Relaxed crystal structures

Ca12CuMg5Ir6O36 (P-1), relaxed in r2SCAN:
{"group": "P-1", "cell": {"a": 7.728, "b": 12.143, "c": 7.627, "alpha": 90.04, "beta": 89.92, "gamma": 73.3}, "sites": [["Cu", "1a", 0, 0, 0], ["Mg", "2i", 0.3325, 0.3335, -0.0002], ["Mg", "2i", 0.8328, 0.3339, 0.4992], ["Mg", "1f", 0.5, 0, 0.5], ["Ir", "1b", 0, 0, 0.5], ["Ir", "1d", 0.5, 0, 0], ["Ir", "2i", 0.3333, 0.3328, 0.4992], ["Ir", "2i", 0.8324, 0.3345, -0.0008], ["Ca", "2i", 0.1334, 0.1906, 0.7506], ["Ca", "2i", 0.4671, 0.5218, 0.7489], ["Ca", "2i", 0.7989, 0.8564, 0.7489], ["Ca", "2i", 0.9592, 0.5147, 0.7509], ["Ca", "2i", 0.2913, 0.8473, 0.7558], ["Ca", "2i", 0.6244, 0.1823, 0.75], ["O", "2i", 0.9496, 0.9787, 0.2526], ["O", "2i", 0.2859, 0.3119, 0.2565], ["O", "2i", 0.6199, 0.6464, 0.2574], ["O", "2i", 0.8432, 0.3735, 0.2431], ["O", "2i", 0.1787, 0.7053, 0.244], ["O", "2i", 0.5133, 0.0385, 0.2433], ["O", "2i", 0.2749, 0.9654, 0.0471], ["O", "2i", 0.6057, 0.3022, 0.0428], ["O", "2i", 0.9405, 0.6336, 0.0456], ["O", "2i", 0.9659, 0.1609, 0.4561], ["O", "2i", 0.3001, 0.4943, 0.4556], ["O", "2i", 0.6332, 0.8286, 0.456], ["O", "2i", 0.9629, 0.1781, 0.052], ["O", "2i", 0.2945, 0.5063, 0.0484], ["O", "2i", 0.6291, 0.8409, 0.0466], ["O", "2i", 0.5884, 0.3012, 0.4508], ["O", "2i", 0.9218, 0.6353, 0.4526], ["O", "2i", 0.2538, 0.969, 0.4512]]}

Ca12Mg5AuIr6O36 (P-1), relaxed in r2SCAN:
{"group": "P-1", "cell": {"a": 7.742, "b": 12.149, "c": 7.675, "alpha": 89.86, "beta": 89.98, "gamma": 73.61}, "sites": [["Au", "1a", 0, 0, 0], ["Mg", "2i", 0.3301, 0.3325, -0.0005], ["Mg", "2i", 0.8325, 0.3333, 0.4982], ["Mg", "1f", 0.5, 0, 0.5], ["Ir", "1b", 0, 0, 0.5], ["Ir", "1d", 0.5, 0, 0], ["Ir", "2i", 0.3311, 0.3356, 0.4979], ["Ir", "2i", 0.8289, 0.3345, -0.0011], ["Ca", "2i", 0.1365, 0.1962, 0.7463], ["Ca", "2i", 0.4672, 0.5215, 0.7496], ["Ca", "2i", 0.7943, 0.8558, 0.7416], ["Ca", "2i", 0.9617, 0.5145, 0.7517], ["Ca", "2i", 0.3, 0.845, 0.7473], ["Ca", "2i", 0.6154, 0.1834, 0.7448], ["O", "2i", 0.9278, 0.9778, 0.2595], ["O", "2i", 0.2853, 0.3143, 0.2565], ["O", "2i", 0.6255, 0.6452, 0.2585], ["O", "2i", 0.8385, 0.377, 0.2426], ["O", "2i", 0.1786, 0.7089, 0.2415], ["O", "2i", 0.5105, 0.0365, 0.2413], ["O", "2i", 0.2808, 0.953, 0.0449], ["O", "2i", 0.6027, 0.3041, 0.0437], ["O", "2i", 0.9433, 0.6349, 0.0461], ["O", "2i", 0.9629, 0.1607, 0.4557], ["O", "2i", 0.2989, 0.4962, 0.4534], ["O", "2i", 0.6342, 0.8269, 0.4604], ["O", "2i", 0.9588, 0.1813, 0.0723], ["O", "2i", 0.2928, 0.5067, 0.0482], ["O", "2i", 0.6384, 0.8393, 0.045], ["O", "2i", 0.5858, 0.3043, 0.4526], ["O", "2i", 0.9236, 0.6342, 0.4545], ["O", "2i", 0.2576, 0.9685, 0.4431]]}
